Relaxed structures: Sc3BC3

Films of Sc3BC3 with (110) faces were cut to different thicknesses. Each has the bulk's composition, and bare surfaces. Indices refer to the conventional cell of the ordered crystal (P4/mmm). The in-plane lattice was held at the bulk's, and all atoms relaxed.

Sc3BC3 (P4/mmm), relaxed in r2SCAN:
{"group": "P4/mmm", "cell": {"a": 3.338, "c": 7.743}, "sites": [["B", "1b", 0, 0, 0.5], ["C", "1c", 0.5, 0.5, 0], ["C", "2g", 0, 0, 0.3124], ["Sc", "1a", 0, 0, 0], ["Sc", "2h", 0.5, 0.5, 0.2807]]}

Sc3BC3 (P4/mmm), relaxed in r2SCAN+rVV10:
{"group": "P4/mmm", "cell": {"a": 3.33, "c": 7.728}, "sites": [["B", "1b", 0, 0, 0.5], ["C", "1c", 0.5, 0.5, 0], ["C", "2g", 0, 0, 0.3119], ["Sc", "1a", 0, 0, 0], ["Sc", "2h", 0.5, 0.5, 0.2813]]}

The (110) surface of Sc3BC3 (P4/mmm), 4.7 Å film, relaxed in r2SCAN:
14
Lattice="7.7429 0 0 0 4.7205 0 0 0 15.3334" pbc="T T F"
B 3.871 2.36 6.423
Sc 2.126 0 6.547
Sc 5.617 0 6.547
Sc 0 2.36 6.526
C 2.41 2.36 6.489
C 5.333 2.36 6.489
C 0 0 6.561
Sc 0 0 8.807
C 2.41 0 8.844
C 5.333 0 8.844
C 0 2.36 8.773
Sc 2.126 2.36 8.787
Sc 5.617 2.36 8.787
B 3.871 0 8.91

The (110) surface of Sc3BC3 (P4/mmm), 4.7 Å film, relaxed in PBEsol:
14
Lattice="7.6879 0 0 0 4.6671 0 0 0 15.3334" pbc="T T F"
B 3.844 2.334 6.445
Sc 0 2.334 6.539
C 2.377 2.334 6.505
C 5.311 2.334 6.505
C 0 0 6.563
Sc 2.127 0 6.553
Sc 5.561 0 6.553
Sc 0 0 8.794
C 2.377 0 8.829
C 5.311 0 8.829
C 0 2.334 8.77
Sc 2.127 2.334 8.781
Sc 5.561 2.334 8.781
B 3.844 0 8.888

The (110) surface of Sc3BC3 (P4/mmm), 4.7 Å film, relaxed in r2SCAN+rVV10:
14
Lattice="7.7284 0 0 0 4.7093 0 0 0 15.3334" pbc="T T F"
B 3.864 2.355 6.424
Sc 2.125 0 6.545
Sc 5.603 0 6.545
Sc 0 2.355 6.526
C 2.403 2.355 6.491
C 5.325 2.355 6.491
C 0 0 6.56
Sc 0 0 8.807
C 2.403 0 8.843
C 5.325 0 8.843
C 0 2.355 8.773
Sc 2.125 2.355 8.788
Sc 5.603 2.355 8.788
B 3.864 0 8.91

The (110) surface of Sc3BC3 (P4/mmm), 7.0 Å film, relaxed in r2SCAN:
21
Lattice="7.7429 0 0 0 4.7205 0 0 0 17.6669" pbc="T T F"
B 3.871 2.36 6.4
C 0 0 6.538
Sc 2.115 0 6.51
Sc 5.627 0 6.51
C 2.408 2.36 6.462
C 5.335 2.36 6.462
Sc 0 2.36 6.556
Sc 0 0 8.833
C 2.421 0 8.833
B 3.871 0 8.833
C 5.322 0 8.833
C 0 2.36 8.833
Sc 2.191 2.36 8.833
Sc 5.552 2.36 8.833
C 0 0 11.129
Sc 0 2.36 11.111
Sc 2.115 0 11.157
Sc 5.627 0 11.157
C 2.408 2.36 11.205
C 5.335 2.36 11.205
B 3.871 2.36 11.267

The (110) surface of Sc3BC3 (P4/mmm), 7.0 Å film, relaxed in PBEsol:
21
Lattice="7.6879 0 0 0 4.6671 0 0 0 17.6669" pbc="T T F"
B 3.844 2.334 6.435
Sc 2.12 0 6.535
Sc 5.567 0 6.535
C 2.374 2.334 6.487
C 5.313 2.334 6.487
C 0 0 6.558
Sc 0 2.334 6.578
Sc 0 0 8.833
C 2.385 0 8.833
B 3.844 0 8.833
C 5.303 0 8.833
C 0 2.334 8.833
Sc 2.186 2.334 8.833
Sc 5.502 2.334 8.833
C 0 0 11.109
Sc 2.12 0 11.132
Sc 5.567 0 11.132
Sc 0 2.334 11.089
C 2.374 2.334 11.18
B 3.844 2.334 11.232
C 5.313 2.334 11.18

The (110) surface of Sc3BC3 (P4/mmm), 7.0 Å film, relaxed in r2SCAN+rVV10:
21
Lattice="7.7284 0 0 0 4.7093 0 0 0 17.6669" pbc="T T F"
B 3.864 2.355 6.403
C 0 0 6.54
Sc 2.116 0 6.511
Sc 5.613 0 6.511
C 2.401 2.355 6.465
C 5.328 2.355 6.465
Sc 0 2.355 6.558
Sc 0 0 8.833
C 2.414 0 8.833
B 3.864 0 8.833
C 5.315 0 8.833
C 0 2.355 8.833
Sc 2.189 2.355 8.833
Sc 5.54 2.355 8.833
C 0 0 11.127
Sc 0 2.355 11.109
Sc 2.116 0 11.156
Sc 5.613 0 11.156
C 2.401 2.355 11.202
C 5.328 2.355 11.202
B 3.864 2.355 11.264

The (110) surface of Sc3BC3 (P4/mmm), 9.3 Å film, relaxed in r2SCAN:
28
Lattice="7.7429 0 0 0 4.7205 0 0 0 20.0003" pbc="T T F"
C 2.408 2.36 6.444
B 3.871 2.36 6.38
C 5.335 2.36 6.444
C 0 0 6.533
Sc 2.116 0 6.495
Sc 5.627 0 6.495
Sc 0 2.36 6.537
Sc 0 0 8.849
C 2.421 0 8.808
B 3.871 0 8.81
C 5.322 0 8.808
C 0 2.36 8.814
Sc 2.179 2.36 8.804
Sc 5.564 2.36 8.804
C 0 0 11.187
Sc 2.179 0 11.196
Sc 5.564 0 11.196
Sc 0 2.36 11.152
C 2.421 2.36 11.193
B 3.871 2.36 11.191
C 5.322 2.36 11.193
Sc 0 0 13.464
C 0 2.36 13.467
Sc 2.116 2.36 13.506
Sc 5.627 2.36 13.506
C 2.408 0 13.556
B 3.871 0 13.62
C 5.335 0 13.556

The (110) surface of Sc3BC3 (P4/mmm), 9.3 Å film, relaxed in PBEsol:
28
Lattice="7.6879 0 0 0 4.6671 0 0 0 20.0003" pbc="T T F"
B 3.844 2.334 6.424
Sc 2.122 0 6.535
Sc 5.566 0 6.535
C 2.375 2.334 6.479
C 5.313 2.334 6.479
C 0 0 6.568
Sc 0 2.334 6.573
C 2.383 0 8.818
B 3.844 0 8.825
C 5.305 0 8.818
C 0 2.334 8.829
Sc 2.179 2.334 8.823
Sc 5.508 2.334 8.823
Sc 0 0 8.862
Sc 0 2.334 11.138
C 0 0 11.171
Sc 2.179 0 11.177
Sc 5.508 0 11.177
C 2.383 2.334 11.182
B 3.844 2.334 11.175
C 5.305 2.334 11.182
Sc 0 0 13.427
C 0 2.334 13.433
C 2.375 0 13.522
C 5.313 0 13.522
Sc 2.122 2.334 13.466
Sc 5.566 2.334 13.466
B 3.844 0 13.577

The (110) surface of Sc3BC3 (P4/mmm), 9.3 Å film, relaxed in r2SCAN+rVV10:
28
Lattice="7.7284 0 0 0 4.7093 0 0 0 20.0003" pbc="T T F"
C 2.401 2.355 6.449
B 3.864 2.355 6.385
C 5.328 2.355 6.449
C 0 0 6.538
Sc 2.116 0 6.499
Sc 5.613 0 6.499
Sc 0 2.355 6.541
C 2.413 0 8.81
B 3.864 0 8.812
C 5.315 0 8.81
C 0 2.355 8.816
Sc 2.177 2.355 8.808
Sc 5.551 2.355 8.808
Sc 0 0 8.851
Sc 0 2.355 11.149
C 0 0 11.184
Sc 2.177 0 11.193
Sc 5.551 0 11.193
C 2.413 2.355 11.19
B 3.864 2.355 11.188
C 5.315 2.355 11.19
Sc 0 0 13.459
C 0 2.355 13.462
Sc 2.116 2.355 13.502
Sc 5.613 2.355 13.502
C 2.401 0 13.551
B 3.864 0 13.616
C 5.328 0 13.551

The (110) surface of Sc3BC3 (P4/mmm), 11.7 Å film, relaxed in r2SCAN:
35
Lattice="7.7429 0 0 0 4.7205 0 0 0 22.3338" pbc="T T F"
C 2.408 2.36 6.425
B 3.871 2.36 6.362
C 5.335 2.36 6.425
C 0 0 6.519
Sc 2.116 0 6.479
Sc 5.627 0 6.479
Sc 0 2.36 6.524
Sc 0 0 8.833
C 2.421 0 8.789
B 3.871 0 8.79
C 5.322 0 8.789
C 0 2.36 8.802
Sc 2.178 2.36 8.792
Sc 5.565 2.36 8.792
C 0 0 11.167
Sc 2.168 0 11.167
Sc 5.575 0 11.167
Sc 0 2.36 11.167
C 2.419 2.36 11.167
B 3.871 2.36 11.167
C 5.324 2.36 11.167
Sc 0 0 13.5
C 2.421 0 13.544
B 3.871 0 13.543
C 5.322 0 13.544
C 0 2.36 13.532
Sc 2.178 2.36 13.542
Sc 5.565 2.36 13.542
C 0 0 15.814
Sc 0 2.36 15.81
Sc 2.116 0 15.854
Sc 5.627 0 15.854
C 2.408 2.36 15.908
C 5.335 2.36 15.908
B 3.871 2.36 15.972

The (110) surface of Sc3BC3 (P4/mmm), 11.7 Å film, relaxed in PBEsol:
35
Lattice="7.6879 0 0 0 4.6671 0 0 0 22.3338" pbc="T T F"
B 3.844 2.334 6.421
Sc 2.123 0 6.535
Sc 5.565 0 6.535
C 2.375 2.334 6.476
C 5.313 2.334 6.476
C 0 0 6.571
Sc 0 2.334 6.572
C 2.384 0 8.812
B 3.844 0 8.819
C 5.304 0 8.812
C 0 2.334 8.833
Sc 2.181 2.334 8.826
Sc 5.507 2.334 8.826
Sc 0 0 8.862
C 0 0 11.167
Sc 2.175 0 11.167
Sc 5.513 0 11.167
Sc 0 2.334 11.167
C 2.379 2.334 11.167
B 3.844 2.334 11.167
C 5.308 2.334 11.167
Sc 0 0 13.472
C 2.384 0 13.522
B 3.844 0 13.514
C 5.304 0 13.522
C 0 2.334 13.501
Sc 2.181 2.334 13.508
Sc 5.507 2.334 13.508
C 0 0 15.763
Sc 2.123 0 15.799
Sc 5.565 0 15.799
Sc 0 2.334 15.762
C 2.375 2.334 15.858
B 3.844 2.334 15.913
C 5.313 2.334 15.858

The (110) surface of Sc3BC3 (P4/mmm), 11.7 Å film, relaxed in r2SCAN+rVV10:
35
Lattice="7.7284 0 0 0 4.7093 0 0 0 22.3338" pbc="T T F"
C 2.401 2.355 6.433
B 3.864 2.355 6.369
C 5.327 2.355 6.433
C 0 0 6.528
Sc 2.116 0 6.486
Sc 5.612 0 6.486
Sc 0 2.355 6.529
Sc 0 0 8.839
C 2.414 0 8.794
B 3.864 0 8.796
C 5.315 0 8.794
C 0 2.355 8.808
Sc 2.177 2.355 8.797
Sc 5.552 2.355 8.797
C 0 0 11.167
Sc 2.168 0 11.167
Sc 5.561 0 11.167
Sc 0 2.355 11.167
C 2.411 2.355 11.167
B 3.864 2.355 11.167
C 5.317 2.355 11.167
Sc 0 0 13.495
C 2.414 0 13.54
B 3.864 0 13.538
C 5.315 0 13.54
C 0 2.355 13.526
Sc 2.177 2.355 13.536
Sc 5.552 2.355 13.536
C 0 0 15.806
Sc 2.116 0 15.848
Sc 5.612 0 15.848
Sc 0 2.355 15.805
C 2.401 2.355 15.901
C 5.327 2.355 15.901
B 3.864 2.355 15.965
